Relaxed structures: amorphous Zn60Ga28In12 oxide

A learned potential made each cell by melting and quenching, and DFT then relaxed it at 0 K.

A cell of the glass, with its volume free (Ga13In5O54Zn27), relaxed in r2SCAN+rVV10:
99
Lattice="10.7494 0 0 0 10.7494 0 0 0 10.7494" pbc="T T T"
In 10.57 7.56 0.139
O 0.908 5.787 0.269
O 4.817 7.093 0.417
In 5.548 0.902 0.494
In 9.833 2.861 0.53
Zn 8.3 10.171 0.593
O 1.119 3.033 0.69
Ga 6.766 7.35 0.719
O 1.106 9.219 0.735
In 3.214 8.646 0.786
Zn 6.941 4.092 0.896
O 3.811 2.046 1.016
O 8.815 7.212 1.27
O 4.312 10.22 1.632
O 8.689 4.035 1.685
Ga 1.376 4.612 1.671
O 6.952 0.339 1.949
Zn 4.17 6.138 2.059
Ga 4.252 3.327 2.286
O 5.61 4.633 2.282
O 9.38 10.096 2.252
Zn 9.292 5.768 2.398
O 2.811 7.418 2.412
O 2.975 4.589 2.548
O 6.608 7.971 2.495
Zn 3.171 0.747 2.559
Zn 0.539 9.678 2.594
Zn 8.682 8.407 2.902
Zn 5.782 9.815 2.866
O 0.299 5.139 3.077
Zn 8.443 0.827 3.225
O 1.611 0.293 3.444
O 4.382 1.991 3.549
O 9.994 2.055 3.482
O 0.065 8.082 3.606
Zn 1.53 6.77 3.791
Zn 9.725 3.853 4.028
Zn 6.541 4.843 3.998
O 8.354 5.398 4.056
Zn 6.406 7.68 4.427
Ga 0.411 1.109 4.581
O 5.294 9.289 4.652
O 8.238 8.412 4.85
O 7.538 0.932 4.993
Ga 4.967 2.321 5.22
O 5.632 6.154 5.247
O 6.483 3.387 5.262
Ga 10.148 8.426 5.324
O 10.137 10.417 5.267
O 2.383 6.679 5.517
Zn 3.797 5.578 5.927
Zn 8.754 5.609 5.949
Zn 8.009 10.093 5.858
O 9.244 3.635 6.011
O 10.288 6.654 5.97
Ga 4.46 9.873 6.127
O 0.978 1.882 6.218
Ga 7.868 2.31 6.198
O 3.956 3.619 6.156
O 4.88 0.897 6.369
Zn 1.117 6.931 6.954
Zn 6.129 7.005 7.048
O 2.842 9.739 6.993
Zn 2.499 2.822 7.085
Zn 5.92 4.356 7.105
Zn 10.646 0.106 7.19
O 10.727 8.852 7.197
O 9.04 1.35 7.548
O 7.527 5.688 7.465
O 5.234 8.661 7.552
O 7.83 9.08 7.575
O 6.775 2.743 7.735
In 10.387 3.001 7.661
O 4.754 5.795 7.851
Zn 5.221 1.696 8.151
O 1.341 4.034 8.204
Zn 3.419 8.133 8.243
Ga 9.366 8.364 8.323
Ga 2.639 0.037 8.541
O 3.362 1.785 8.663
O 1.974 6.987 8.669
O 0.923 0.625 8.813
Ga 6.449 9.413 8.797
Ga 8.331 5.388 9.132
O 9.633 6.688 9.086
Zn 7.867 1.879 9.242
O 6.159 0.394 9.252
O 9.187 3.742 9.341
Ga 1.867 5.329 9.446
O 3.459 9.55 9.661
Zn 4.9 5.665 9.774
O 9.621 9.2 9.952
O 3.361 4.589 10.234
Zn 2.731 2.731 10.278
O 6.937 5.716 10.377
Zn 0.126 10.617 10.359
O 6.951 8.889 10.475
O 9.239 1.051 10.584
O 6.526 2.614 10.582

A cell of the glass, with its volume free (Ga12In6O54Zn27), relaxed in r2SCAN+rVV10:
99
Lattice="10.6938 0 0 0 10.6938 0 0 0 10.6938" pbc="T T T"
In 8.15 1.361 0.247
Zn 1.854 5.455 0.216
Zn 4.287 7.927 0.169
O 1.968 0.546 0.385
O 6.232 7.666 0.4
Zn 6.491 9.575 0.43
O 7.98 5.208 0.493
O 9.663 8.381 0.616
Zn 4.079 0.834 0.73
O 0.029 5.688 0.73
O 9.763 2.525 1.028
O 3.033 6.74 0.989
O 4.599 9.736 1.058
Zn 5.382 3.596 1.393
O 7.163 2.744 1.733
O 7.779 10.551 1.694
Zn 2.5 2.972 1.798
Ga 8.426 4.105 1.979
O 4.243 2.211 2.143
Ga 9.113 9.266 2.095
In 6.53 6.853 2.211
Zn 1.597 10.638 2.266
O 5.057 5.295 2.523
Ga 0.257 5.377 2.541
O 1.968 4.686 2.604
Zn 10.223 1.697 2.734
Ga 3.325 5.944 2.661
O 10.436 10.262 2.861
O 1.441 1.85 2.952
Zn 4.519 9.627 2.977
O 9.842 4.049 3.221
O 8.091 8.126 3.191
Zn 7.239 1.363 3.291
O 7.651 5.452 3.298
O 2.628 9.47 3.353
O 10.583 6.793 3.675
O 5.465 8.028 3.826
O 5.775 0.144 3.873
Zn 4.66 1.868 4.143
Zn 1.31 8.062 4.124
O 8.994 1.518 4.207
Ga 8.809 6.697 4.227
O 2.851 6.794 4.212
Zn 5.756 4.622 4.263
O 6.401 2.83 4.465
Zn 2.14 2.919 4.473
Zn 6.875 9.35 4.525
O 3.82 3.865 4.724
Zn 9.75 3.122 5.04
Zn 9.807 10.531 4.966
Ga 4.311 7.401 5.152
Zn 2.558 10.184 5.222
O 3.153 1.277 5.287
O 0.751 9.396 5.431
O 8.36 9.436 5.659
O 0.832 3.319 5.838
O 5.295 5.934 5.837
O 8.451 6.292 5.961
Zn 6.95 2.613 6.245
O 3.479 8.637 6.272
O 8.752 3.453 6.728
In 3.963 4.482 6.695
O 10.328 0.867 6.788
Zn 6.751 6.613 6.996
Zn 3.844 1.513 7.103
Ga 1.171 1.994 7.15
O 6.153 8.361 7.216
Ga 9.016 5.186 7.341
Zn 0.589 9.862 7.269
O 7.615 1.098 7.351
O 5.414 3.003 7.44
O 5.163 0.21 7.5
In 7.74 9.657 7.648
Ga 4.609 9.203 7.653
O 2.134 0.503 7.822
O 2.722 3.137 7.804
O 2.681 5.806 7.807
Ga 9.187 1.912 7.997
Zn 1.173 4.589 8.026
Zn 2.21 7.542 8.209
O 0.114 2.891 8.523
O 7.53 5.571 8.452
O 10.359 5.718 8.453
Ga 6.137 1.404 8.674
O 8.834 8.271 8.714
O 0.982 8.851 8.849
O 3.661 8.677 9.151
O 7.612 2.714 9.382
Zn 3.828 3.323 9.495
Zn 2.364 10.167 9.512
O 9.772 0.707 9.595
O 7.027 10.65 9.64
Zn 9.97 9.469 9.742
Ga 6.943 4.429 9.775
O 4.709 1.659 9.856
In 9.256 6.656 10.109
O 5.207 4.439 10.334
In 0.615 2.07 10.379
O 2.173 3.553 10.625

A cell of the glass, with its volume free (Ga13In5O54Zn27), relaxed in r2SCAN+rVV10:
99
Lattice="10.6291 0 0 0 10.6291 0 0 0 10.6291" pbc="T T T"
O 8.417 5.503 0.038
Ga 3.531 7.652 0.072
Ga 9.498 0.325 0.394
O 2.053 6.501 0.41
O 2.275 9.072 0.441
O 4.889 9.065 0.366
O 3.14 1.167 0.571
Zn 4.839 4.527 0.579
Ga 0.682 7.98 0.563
Zn 6.398 1.566 0.861
Ga 6.261 7.823 0.931
O 10.123 9.408 1.142
Zn 1.457 1.892 1.226
O 4.814 6.642 1.193
O 1.07 3.845 1.277
Zn 7.829 4.302 1.298
Ga 3.869 10.302 1.416
O 8.269 1.151 1.529
O 6.19 3.398 1.489
O 10.323 6.997 1.813
O 5.501 0.343 2.14
Zn 10.429 5.147 2.104
O 7.513 7.999 2.2
O 3.802 4.428 2.321
O 0.405 1.15 2.608
Ga 9.475 8.472 2.647
O 8.977 3.986 2.808
Zn 9.395 2.075 2.911
Zn 7.262 0.117 3.049
Ga 4.356 6.046 3.003
Zn 2.112 4.006 3.145
O 3.256 10.052 3.202
Zn 5.461 3.318 3.266
Zn 1.382 10.452 3.593
O 6.011 6.179 3.785
O 3.181 7.163 3.802
O 0.703 5.177 3.863
O 0.338 8.699 3.918
O 8.455 9.53 3.897
Zn 4.7 0.659 4.024
O 6.426 1.697 4.038
Ga 7.106 7.694 4.02
O 2.09 2.649 4.444
Zn 9.133 4.882 4.575
In 1.273 6.981 4.576
Zn 3.985 8.741 4.589
O 8.588 6.77 4.723
O 9.109 1.614 4.851
O 4.735 3.974 4.852
O 5.941 8.918 4.853
Zn 9.841 9.912 5.268
O 0.898 0.2 5.506
In 0.362 2.237 5.489
Ga 7.442 2.173 5.486
Zn 5.984 5.25 5.544
O 7.523 4.008 5.742
O 3.944 0.803 5.751
In 3.406 2.917 6.044
O 10.177 4.173 6.143
Zn 7.075 9.659 6.331
O 3.131 8.526 6.406
Zn 9.175 7.135 6.531
O 0.566 6.685 6.604
O 7.012 0.988 6.837
O 2.808 5.017 6.781
O 8.884 9.05 6.773
Zn 2.352 10.588 6.795
Ga 1.047 4.693 7.142
O 5.551 6.368 7.069
O 1.386 2.672 7.314
Zn 5.045 0.753 7.404
Zn 8.583 4.135 7.376
Ga 4.649 7.949 7.382
O 4.688 2.863 7.719
O 5.704 9.397 7.728
O 8.522 6.001 7.977
In 1.668 7.834 7.955
In 4.362 4.912 8.182
O 0.971 9.776 8.157
O 3.337 0.447 8.45
Zn 9.72 9.364 8.531
Zn 7.636 1.468 8.68
O 8.924 2.815 8.658
Zn 0.168 2.474 8.827
O 3.553 7.278 8.838
O 0.671 4.678 9.042
Ga 7.23 6.135 9.312
O 0.035 7.675 9.425
Zn 4.006 2.002 9.483
Zn 9.883 5.908 9.534
Zn 6.398 9.751 9.527
O 8.459 10.431 9.533
O 5.851 5.021 9.601
O 5.97 1.096 9.69
Zn 1.95 10.595 9.723
O 3.406 3.946 9.941
O 6.961 7.86 9.871
O 0.367 1.195 10.268
Ga 1.871 4.746 10.513

A cell of the glass, with its volume free (Ga12In6O54Zn27), relaxed in r2SCAN+rVV10:
99
Lattice="10.5661 0 0 0 10.5661 0 0 0 10.5661" pbc="T T T"
O 9.431 2.288 0.03
Zn 6.82 7.453 0.431
O 3.177 6.862 0.506
O 3.732 4.168 0.819
O 10.561 7.724 0.804
O 6.058 5.769 1.004
In 4.653 2.243 1.232
O 8.573 4.252 1.228
O 1.015 4.993 1.153
Zn 1.818 7.883 1.37
O 2.724 9.579 1.423
Ga 4.513 9.238 1.494
Zn 7.221 10.512 1.529
In 1.463 0.567 1.795
O 7.609 8.609 1.939
Ga 9.199 2.602 2.008
O 5.318 0.259 2.069
In 4.216 6 2.062
Zn 1.895 3.552 2.179
O 0.42 2.241 2.295
Zn 9.455 8.364 2.307
Zn 7.114 4.777 2.376
O 3.099 1.934 2.645
O 8.275 1.068 2.662
Zn 0.35 5.932 2.678
O 5.841 3.21 2.785
O 4.735 7.974 2.92
O 0.135 9.832 2.877
O 2.013 7.068 3.231
Zn 6.655 7.996 3.523
O 8.832 3.386 3.736
Zn 4.327 0.403 3.777
O 9.893 7.103 3.843
O 1.096 4.426 3.861
O 4.061 5.093 3.941
O 7.148 6.114 3.856
Zn 7.106 2.266 4.022
Zn 4.261 3.118 3.998
Zn 9.589 0.445 4.081
In 1.09 8.645 4.386
Ga 10.434 3.342 4.712
O 2.883 10.024 4.67
O 5.638 1.182 4.917
Zn 4.099 8.347 4.906
Zn 5.787 5.329 4.985
In 2.35 5.642 5.017
Zn 8.768 5.88 4.957
O 0.401 1.607 5.122
O 6.076 9.057 5.098
Zn 2.267 1.108 5.642
O 3.383 2.709 5.645
O 10.198 9.535 5.636
O 8.269 1.083 5.652
O 6.465 3.686 5.671
O 2.244 7.607 5.872
Ga 6.691 0.084 6.045
O 9.533 4.398 6.034
O 4.895 6.744 6.036
Zn 5.068 2.62 6.602
Zn 6.417 7.777 6.64
Zn 10.039 0.655 6.708
O 1.705 4.625 6.682
In 8.069 2.955 6.828
O 8.145 6.763 6.751
Zn 9.369 8.301 6.796
O 7.348 9.351 7.337
O 6.257 1.349 7.547
O 2.197 1.402 7.649
Zn 4.467 5.638 7.56
Ga 2.508 3.285 7.718
Zn 0.039 4.496 7.728
Ga 2.019 7.807 7.703
O 9.915 2.38 7.816
O 4.279 3.799 8.149
O 0.228 7.756 8.091
O 7.466 4.105 8.438
Ga 7.767 5.938 8.42
O 2.984 6.459 8.526
O 2.993 9.174 8.501
O 9.684 10.343 8.549
O 5.935 6.304 8.81
Ga 8.045 9.635 9.018
Ga 2.681 0.318 9.096
O 1.372 3.844 9.194
O 9.563 5.539 9.186
Ga 5.861 1.205 9.324
Ga 10.344 1.346 9.332
Zn 4.126 7.75 9.536
O 8.227 7.832 9.584
Ga 10.04 7.283 9.705
O 4.165 0.961 9.992
Zn 5.315 4.615 9.962
O 7.222 0.23 10.145
O 1.268 0.726 10.236
Zn 7.876 3.388 10.161
Zn 2.411 5.212 10.184
O 6.072 2.772 10.344
Zn 10.345 4.171 10.525
O 5.395 8.699 10.562

A cell of the glass, with its volume free (Ga13In5O54Zn27), relaxed in r2SCAN+rVV10:
99
Lattice="10.5879 0 0 0 10.5879 0 0 0 10.5879" pbc="T T T"
O 2.502 4.371 0.049
O 9.907 0.468 0.066
Zn 7.086 9.313 0.434
Zn 9.137 2.183 0.516
Zn 9.85 7.792 0.54
Ga 0.937 10.369 0.702
Zn 7.541 6.121 0.848
O 6.282 7.589 0.909
O 1.855 1.332 0.966
O 9.567 5.984 1.237
O 5.644 2.051 1.542
O 3.961 9.904 1.514
Ga 4.566 8.155 1.626
Zn 5.595 3.99 1.652
O 2.19 6.743 1.732
Ga 2.514 4.899 1.797
O 0.292 8.929 1.753
O 7.384 10.258 2.037
Zn 4.165 0.984 2.43
O 7.101 5.009 2.426
O 8.916 2.608 2.487
Zn 7.218 1.576 2.567
Zn 1.325 2.193 2.635
O 0.949 4.13 2.608
O 4.137 4.785 2.662
In 9.221 4.652 2.789
Ga 1.054 7.627 2.821
O 3.103 2.306 3.433
O 4.778 7.673 3.352
O 0.278 0.877 3.613
Zn 6.082 6.274 3.604
O 7.799 7.321 3.817
In 7.74 9.381 3.845
O 0.09 6.491 3.941
O 1.919 8.624 4.153
O 4.599 0.292 4.434
O 7.701 0.844 4.435
Zn 9.39 1.779 4.447
Zn 4.251 3.797 4.379
Zn 1.121 4.771 4.398
O 6.041 2.916 4.464
Ga 0.697 9.992 4.597
Zn 4.846 8.972 4.734
Ga 9.151 6.877 4.948
O 9.664 9.115 4.869
O 8.862 4.876 4.971
Zn 2.957 1.314 5.055
Ga 6.035 1.207 5.195
O 5.517 5.517 5.388
O 2.504 5.603 5.418
Ga 2.387 7.427 5.541
Zn 6.932 4.201 5.551
O 0.649 3.431 5.713
O 6.557 9.283 5.7
O 1.631 0.272 5.974
O 3.62 2.808 6.212
O 3.996 7.994 6.251
O 9.203 2.136 6.528
Ga 9.568 4.015 6.596
Zn 8.99 9.343 6.656
Ga 4.77 6.384 6.824
O 9.031 7.283 6.78
O 1.304 7.963 6.912
O 5.886 1.276 7.041
Zn 0.463 1.58 7.063
In 2.153 4.181 7.109
O 7.731 4.344 7.328
Zn 7.713 1.684 7.732
Ga 4.052 1.757 7.724
In 5.878 9.596 7.677
Zn 0.104 6.84 7.797
In 1.882 9.709 7.824
O 0.089 4.883 7.878
Zn 7.748 6.364 7.899
O 7.911 10.289 7.933
O 10.459 10.304 7.858
O 3.696 5.379 7.978
O 6.011 7.265 8.01
O 3.805 10.458 8.019
O 1.92 2.286 8.228
Ga 9.229 10.13 9.247
O 4.623 2.491 9.273
Zn 7.193 4.003 9.282
Zn 4.098 4.31 9.595
O 8.313 5.617 9.61
O 7.668 2.179 9.679
O 0.418 6.816 9.725
Zn 5.463 6.782 9.822
O 5.803 10.127 9.768
O 1.85 9.425 9.937
Ga 10.109 5.17 10.01
O 8.592 8.574 9.973
Zn 1.58 2.676 10.136
Zn 3.853 9.862 10.137
Zn 5.898 1.443 10.287
O 10.377 3.443 10.401
O 5.799 4.893 10.37
Zn 2.102 7.332 10.387
O 3.928 7.738 10.43

A cell of the glass, with its volume free (Ga13In5O54Zn27), relaxed in r2SCAN+rVV10:
99
Lattice="10.7659 0 0 0 10.7659 0 0 0 10.7659" pbc="T T T"
O 2.593 0.559 0.15
O 8.934 0.8 0.218
Ga 0.757 0.881 0.221
Ga 9.461 5.602 0.331
O 5.307 1.023 0.539
Ga 9.073 2.679 0.452
Zn 3.37 7.825 0.547
Zn 7.714 7.863 0.513
O 3.313 5.989 0.556
O 3.72 3.048 0.991
O 9.728 8.712 0.997
O 7.144 9.658 1.014
O 0.298 5.812 1.248
Zn 5.861 2.917 1.456
Ga 8.844 10.265 1.537
O 8.239 6.305 1.56
In 5.177 10.009 1.623
O 0.493 0.393 1.991
O 3.279 9.034 2.138
O 9.609 3.237 2.198
In 3.576 4.906 2.219
Zn 2.769 1.989 2.261
O 5.566 4.602 2.446
Zn 9.997 7.353 2.494
Zn 0.39 4.459 2.648
O 7.024 2.205 2.784
Ga 1.763 9.979 2.767
Zn 6.736 6.007 2.9
O 2.114 3.641 3.133
O 5.876 7.724 3.149
Zn 10.277 1.602 3.226
O 8.877 0.125 3.284
O 2.698 0.618 3.532
Zn 8.127 3.557 3.532
O 0.678 8.693 3.518
O 5.741 10.65 3.548
Zn 4.01 7.922 3.639
O 2.988 6.326 3.832
O 10.513 5.87 3.981
O 8.705 8.11 3.995
Ga 7.285 0.947 4.096
Zn 1.253 7.074 4.506
Zn 9.845 9.584 4.496
O 7.77 5.118 4.579
Zn 4.169 0.251 4.754
O 0.187 2.496 4.76
In 6.513 8.835 4.835
Zn 2.074 2.832 5.022
O 8.305 2.215 5.15
Ga 8.746 6.621 5.122
O 4.311 9.097 5.192
Zn 3.378 5.358 5.432
Zn 10.592 4.504 5.479
O 7.016 10.683 5.734
O 10.518 10.643 5.879
O 3.482 1.767 5.952
O 1.718 4.612 5.988
O 7.3 7.434 6.219
Ga 9.973 1.725 6.261
O 1.695 7.716 6.344
Zn 7.739 3.861 6.373
O 4.799 4.841 6.444
O 9.917 6.411 6.559
Zn 3.425 8.545 6.809
O 9.679 3.601 6.928
Zn 0.643 9.294 6.953
Zn 4.648 3.085 7.16
Zn 5.834 6.295 7.162
Ga 7.099 0.851 7.312
Zn 1.062 6.141 7.288
Ga 2.509 1.178 7.49
O 6.497 2.609 7.469
O 0.801 1.801 7.592
O 2.471 10.097 7.711
O 8.837 1.252 7.808
O 4.826 7.814 7.837
O 7.35 5.25 7.868
In 8.566 7.086 8.067
O 9.944 8.817 8.225
O 3.674 2.12 8.629
In 0.08 3.467 8.69
O 6.427 10.586 8.708
Zn 9.744 10.703 8.653
O 1.268 5.11 8.828
Ga 5.728 8.867 9.043
Zn 7.28 3.825 9.093
O 7.146 7.795 9.47
Zn 2.569 9.733 9.652
O 9.76 6.826 9.791
O 0.413 10.304 9.828
O 9.167 4.165 9.996
O 1.694 7.998 10.149
Ga 10.651 8.457 10.061
Zn 6.993 0.735 10.356
Ga 3.882 1.786 10.403
O 4.482 9.149 10.42
Zn 1.601 5.944 10.465
O 0.225 2.552 10.611
O 7.162 2.786 10.67
